Relaxed structures: Al0.5625Ga0.4375Sb/GaAs0.1875Sb0.8125 on Al0.5625Ga0.4375Sb(001)

Each layer is strained to the substrate's lattice, and an alloy is one quasirandom cell.

Bulk GaAs0.1875Sb0.8125, strained in its (001) plane (3 As, 16 Ga and 13 Sb atoms), relaxed in r2SCAN+rVV10:
32
Lattice="8.6833 0 0 0 8.6833 0 0 0 11.8338" pbc="T T T"
Ga 0.021 4.345 0.712
Ga 4.322 4.33 0.742
Ga 0.098 0.001 0.82
Ga 4.24 0.016 0.844
As 2.15 0.018 2.25
Sb 6.529 0.012 2.241
Sb 2.153 4.334 2.247
Sb 6.533 4.324 2.246
Ga 2.161 6.613 3.625
Ga 2.082 2.081 3.699
Ga 6.517 6.53 3.726
Ga 6.618 2.144 3.799
As 0.04 2.131 5.177
Sb 4.318 2.139 5.171
Sb 0.031 6.536 5.184
Sb 4.307 6.547 5.177
Ga 0.024 4.235 6.557
Ga 4.324 4.337 6.628
Ga 4.241 0.008 6.73
Ga 0.091 0.089 6.654
As 2.153 0.021 8.105
Sb 6.522 0.019 8.106
Sb 2.158 4.324 8.112
Sb 6.529 4.322 8.111
Ga 2.17 2.073 9.536
Ga 2.153 6.612 9.509
Ga 6.509 2.149 9.643
Ga 6.526 6.535 9.612
Sb 0.033 2.138 11.094
Sb 4.305 2.139 11.099
Sb 0.032 6.549 11.09
Sb 4.307 6.547 11.093

A superlattice of the two layers (13 Al, 5 As, 35 Ga and 43 Sb atoms), relaxed in r2SCAN:
96
Lattice="8.6833 0 0 0 8.6833 0 0 0 36.1807" pbc="T T T"
Al 8.681 0.113 0.743
Al 0.026 4.225 0.701
Ga 4.318 4.339 0.804
Al 4.349 0.005 0.851
Sb 2.145 0.013 2.33
Sb 6.543 0.023 2.339
Sb 2.152 4.323 2.313
Sb 6.531 4.319 2.271
Ga 2.145 6.5 3.829
Ga 6.541 6.492 3.813
Al 2.172 2.176 3.879
Ga 6.512 2.192 3.86
Sb 4.347 6.501 5.329
Sb 4.357 2.179 5.395
Sb 8.67 2.183 5.4
Sb 8.68 6.501 5.381
Ga 8.678 4.348 6.918
Ga 4.347 4.357 6.897
Al 4.35 8.666 6.904
Al 8.676 8.678 6.924
Sb 2.175 4.345 8.432
Sb 6.508 4.35 8.442
Sb 2.178 8.68 8.454
Sb 6.506 8.666 8.466
Al 2.175 2.182 9.989
Al 6.508 2.175 9.989
Al 2.171 6.502 9.99
Ga 6.506 6.497 9.989
Sb 4.344 2.186 11.541
Sb 8.68 2.178 11.535
Sb 4.352 6.497 11.53
Sb 8.668 6.505 11.521
Ga 4.358 4.349 13.085
Al 8.664 4.351 13.084
Al 4.345 8.678 13.061
Al 8.679 8.674 13.066
Sb 2.18 4.356 14.59
Sb 2.175 8.665 14.597
Sb 6.507 8.679 14.608
Sb 6.5 4.347 14.658
Al 2.174 2.174 16.11
Ga 2.189 6.504 16.139
Ga 6.505 2.144 16.158
Ga 6.495 6.541 16.178
Sb 0.01 2.158 17.653
Sb 4.327 2.157 17.668
Sb 0.018 6.53 17.654
Sb 4.324 6.53 17.717
Ga 8.673 4.344 19.137
Ga 0.099 0.002 19.205
Ga 4.351 4.317 19.19
Ga 4.238 0.03 19.253
As 2.145 0.023 20.658
Sb 6.534 0.016 20.651
Sb 2.146 4.328 20.651
Sb 6.537 4.326 20.707
Ga 2.158 6.611 22.037
Ga 2.08 2.084 22.12
Ga 6.624 2.135 22.232
Ga 6.519 6.545 22.158
As 0.044 2.129 23.612
Sb 4.317 2.137 23.599
Sb 0.035 6.539 23.612
Sb 4.302 6.55 23.6
Ga 0.026 4.236 24.99
Ga 0.095 0.088 25.09
Ga 4.324 4.338 25.058
Ga 4.235 0.007 25.16
As 2.153 0.02 26.544
Sb 6.52 0.018 26.541
Sb 2.159 4.327 26.549
Sb 6.528 4.324 26.548
Ga 2.168 2.071 27.973
Ga 2.153 6.617 27.955
Ga 6.509 2.147 28.083
Ga 6.528 6.537 28.057
Sb 0.035 2.134 29.54
Sb 4.301 2.135 29.541
Sb 4.306 6.549 29.54
Sb 0.035 6.554 29.54
Ga 0.034 4.344 30.988
Ga 4.311 4.328 31.014
Ga 0.097 0.003 31.118
Ga 4.238 0.016 31.132
Sb 6.523 0.012 32.544
Sb 2.155 4.336 32.544
Sb 6.532 4.324 32.492
As 2.153 0.016 32.553
Ga 2.165 6.613 33.942
Ga 2.091 2.084 34.007
Ga 6.516 6.5 33.996
Ga 6.614 2.174 34.07
As 0.023 2.151 35.468
Sb 4.337 2.162 35.483
Sb 0.012 6.527 35.485
Sb 4.331 6.524 35.484
